Relaxed structures: CuZn(110) on Mo-ended MoC(0001) (tungsten carbide structure)

The metal film is strained to fit the substrate, and the learned potential PET-MAD placed it. DFT then relaxed the substrate's upper half and the film's two nearest planes, with the rest of the film rigid.

The interface (30 C, 24 Cu, 30 Mo and 24 Zn atoms), relaxed in r2SCAN+rVV10:
108
Lattice="4.3589 2.5166 0 -7.2649 12.5832 0 0 0 26.186" pbc="T T F"
C 1.454 0.84 5.5
C 0.001 3.357 5.5
C 2.907 3.357 5.5
C -1.452 5.873 5.5
C 1.454 5.873 5.5
C -2.905 8.39 5.5
C 0.001 8.39 5.5
C -4.358 10.907 5.5
C -1.452 10.907 5.5
C -2.905 13.423 5.5
Mo 0 0.001 6.581
Mo -1.453 2.518 6.581
Mo 1.453 2.518 6.581
Mo -2.906 5.034 6.581
Mo 0 5.034 6.581
Mo -4.359 7.551 6.581
Mo -1.453 7.551 6.581
Mo -5.812 10.068 6.581
Mo -2.906 10.068 6.581
Mo -4.359 12.584 6.581
C 1.453 0.839 8.069
C 0 3.356 8.069
C 2.906 3.356 8.069
C -1.453 5.872 8.069
C 1.453 5.872 8.069
C -2.906 8.389 8.069
C 0 8.389 8.069
C -4.359 10.905 8.069
C -1.453 10.905 8.069
C -2.906 13.422 8.069
Mo -1.443 2.522 9.428
Mo 1.459 2.521 9.432
Mo 4.355 2.514 9.434
Mo -2.898 5.037 9.423
Mo 0.012 5.037 9.422
Mo -1.45 7.549 9.423
Mo -2.916 10.06 9.429
Mo 0 10.062 9.429
Mo -4.369 12.577 9.44
Mo -1.464 12.575 9.439
C 1.432 0.849 10.883
C 0.038 3.369 10.882
C 2.917 3.389 10.9
C -1.421 5.872 10.875
C 1.485 5.896 10.88
C -2.903 8.376 10.889
C -0.002 8.388 10.873
C -4.398 10.887 10.921
C -1.461 10.866 10.88
C -2.934 13.406 10.925
Mo 1.487 2.523 12.24
Mo 4.341 2.521 12.234
Mo -1.42 2.587 12.225
Mo 0.05 5.042 12.204
Mo -2.899 5.075 12.212
Mo -1.442 7.522 12.216
Mo 0.01 10.031 12.241
Mo -2.928 10.051 12.211
Mo -1.52 12.472 12.257
Mo -4.449 12.584 12.252
Cu 1.345 6.034 14.349
Cu 2.641 3.907 14.45
Zn -1.377 5.471 14.419
Zn -4.226 9.366 14.442
Cu -1.553 10.101 14.433
Cu 0.848 1.083 14.495
Zn 0.166 3.446 14.452
Cu -2.684 7.534 14.515
Zn -0.092 8.146 14.453
Zn -5.788 11.328 14.507
Cu -3.278 11.811 14.481
Zn -4.026 14.178 14.48
Cu 1.774 2.639 16.497
Zn -4.148 7.619 16.537
Cu 1.208 7.735 16.48
Zn -4.867 12.815 16.523
Zn -0.42 1.492 16.592
Cu -0.922 4.029 16.586
Zn 1.338 5.106 16.58
Zn -1.118 6.705 16.587
Cu -2.04 8.99 16.551
Cu -4.317 10.425 16.633
Zn -2.08 11.609 16.562
Cu -2.716 14.124 16.629
Cu 1.002 0.834 18.608
Zn 3.182 2.093 18.608
Zn 0.518 3.351 18.608
Zn -2.146 4.609 18.608
Cu 2.698 4.609 18.608
Cu 0.034 5.868 18.608
Cu -2.63 7.126 18.608
Zn -0.451 8.384 18.608
Zn -3.114 9.643 18.608
Zn -5.778 10.901 18.608
Cu -0.935 10.901 18.608
Cu -3.599 12.159 18.608
Zn -0.33 1.464 20.663
Cu 1.85 2.722 20.663
Cu -0.814 3.98 20.663
Zn 1.366 5.239 20.663
Zn -1.298 6.497 20.663
Zn -3.962 7.755 20.663
Cu 0.881 7.755 20.663
Cu -1.782 9.014 20.663
Cu -4.446 10.272 20.663
Zn -2.267 11.53 20.663
Zn -4.931 12.788 20.663
Cu -2.751 14.047 20.663

The strained film alone (24 Cu and 24 Zn atoms), relaxed in r2SCAN+rVV10:
48
Lattice="4.3589 2.5166 0 -7.2649 12.5832 0 0 0 26.186" pbc="T T F"
Zn 3.201 2.141 14.445
Zn 0.523 3.364 14.453
Zn -2.12 4.663 14.455
Zn -0.444 8.398 14.452
Zn -3.095 9.696 14.457
Zn -5.774 10.902 14.461
Cu 1.044 0.851 14.61
Cu 2.684 4.652 14.603
Cu 0.082 5.88 14.6
Cu -2.649 7.185 14.597
Cu -0.879 10.912 14.601
Cu -3.626 12.209 14.609
Zn -0.328 1.486 16.577
Cu 1.862 2.725 16.57
Cu -0.812 3.997 16.563
Zn 1.372 5.243 16.608
Zn -1.297 6.515 16.576
Zn -3.954 7.755 16.609
Cu 0.891 7.759 16.561
Cu -1.784 9.031 16.56
Cu -4.433 10.279 16.564
Zn -2.259 11.55 16.573
Zn -4.924 12.79 16.603
Cu -2.755 14.073 16.561
Cu 1.002 0.834 18.608
Zn 3.182 2.093 18.608
Zn 0.518 3.351 18.608
Zn -2.146 4.609 18.608
Cu 2.698 4.609 18.608
Cu 0.034 5.868 18.608
Cu -2.63 7.126 18.608
Zn -0.451 8.384 18.608
Zn -3.114 9.643 18.608
Zn -5.778 10.901 18.608
Cu -0.935 10.901 18.608
Cu -3.599 12.159 18.608
Zn -0.33 1.464 20.663
Cu 1.85 2.722 20.663
Cu -0.814 3.98 20.663
Zn 1.366 5.239 20.663
Zn -1.298 6.497 20.663
Zn -3.962 7.755 20.663
Cu 0.881 7.755 20.663
Cu -1.782 9.014 20.663
Cu -4.446 10.272 20.663
Zn -2.267 11.53 20.663
Zn -4.931 12.788 20.663
Cu -2.751 14.047 20.663

The substrate's slab alone (30 C and 30 Mo atoms), relaxed in r2SCAN+rVV10:
60
Lattice="4.3589 2.5166 0 -7.2649 12.5832 0 0 0 26.186" pbc="T T F"
C 1.454 0.84 5.5
C 0.001 3.357 5.5
C 2.907 3.357 5.5
C -1.452 5.873 5.5
C 1.454 5.873 5.5
C -2.905 8.39 5.5
C 0.001 8.39 5.5
C -4.358 10.907 5.5
C -1.452 10.907 5.5
C -2.905 13.423 5.5
Mo 0 0.001 6.581
Mo -1.453 2.518 6.581
Mo 1.453 2.518 6.581
Mo -2.906 5.034 6.581
Mo 0 5.034 6.581
Mo -4.359 7.551 6.581
Mo -1.453 7.551 6.581
Mo -5.812 10.068 6.581
Mo -2.906 10.068 6.581
Mo -4.359 12.584 6.581
C 1.453 0.839 8.069
C 0 3.356 8.069
C 2.906 3.356 8.069
C -1.453 5.872 8.069
C 1.453 5.872 8.069
C -2.906 8.389 8.069
C 0 8.389 8.069
C -4.359 10.905 8.069
C -1.453 10.905 8.069
C -2.906 13.422 8.069
Mo 0 0 9.434
Mo -1.453 2.517 9.434
Mo 1.453 2.517 9.434
Mo -2.906 5.034 9.434
Mo 0 5.034 9.434
Mo -4.359 7.55 9.434
Mo -1.453 7.55 9.434
Mo -5.812 10.067 9.434
Mo -2.906 10.067 9.434
Mo -4.359 12.584 9.434
C 1.453 0.839 10.896
C 0 3.356 10.896
C 2.906 3.356 10.896
C -1.453 5.872 10.896
C 1.453 5.872 10.896
C -2.906 8.389 10.896
C 0 8.389 10.896
C -4.359 10.906 10.896
C -1.453 10.906 10.896
C -2.906 13.422 10.896
Mo 1.452 2.516 12.217
Mo 4.358 2.516 12.217
Mo -0.001 5.033 12.217
Mo 2.905 5.033 12.217
Mo -1.454 7.55 12.217
Mo 1.452 7.55 12.217
Mo -2.907 10.066 12.217
Mo -0.001 10.066 12.217
Mo -4.36 12.583 12.217
Mo -1.454 12.583 12.217

The strained film alone (24 Cu and 24 Zn atoms), relaxed in r2SCAN+rVV10:
48
Lattice="4.3589 2.5166 0 -7.2649 12.5832 0 0 0 26.186" pbc="T T F"
Zn 1.302 2.485 14.491
Zn -1.362 3.743 14.491
Zn 0.333 7.518 14.491
Zn -2.331 8.776 14.491
Zn -4.994 10.035 14.491
Zn -3.299 13.809 14.491
Cu 3.481 3.742 14.628
Cu 0.818 5 14.628
Cu -1.846 6.258 14.628
Cu -0.151 10.033 14.628
Cu -2.815 11.292 14.628
Cu -5.479 12.55 14.628
Zn 0.45 0.59 16.635
Cu 2.63 1.847 16.61
Cu -0.034 3.105 16.61
Zn 2.146 4.365 16.635
Zn -0.518 5.623 16.635
Zn -3.182 6.881 16.635
Cu 1.661 6.88 16.61
Cu -1.002 8.138 16.61
Cu -3.666 9.396 16.61
Zn -1.487 10.656 16.635
Zn -4.151 11.914 16.635
Cu -1.971 13.171 16.61
Zn 1.301 2.481 18.661
Zn -1.363 3.74 18.661
Cu 3.48 3.74 18.661
Cu 0.817 4.998 18.661
Cu -1.847 6.256 18.661
Zn 0.332 7.515 18.661
Zn -2.332 8.773 18.661
Zn -4.995 10.031 18.661
Cu -0.152 10.031 18.661
Cu -2.816 11.289 18.661
Cu -5.48 12.548 18.661
Zn -3.3 13.806 18.661
Zn 0.453 0.594 20.716
Cu 2.633 1.852 20.716
Cu -0.031 3.11 20.716
Zn 2.148 4.369 20.716
Zn -0.515 5.627 20.716
Zn -3.179 6.885 20.716
Cu 1.664 6.885 20.716
Cu -1 8.144 20.716
Cu -3.664 9.402 20.716
Zn -1.484 10.66 20.716
Zn -4.148 11.919 20.716
Cu -1.968 13.177 20.716
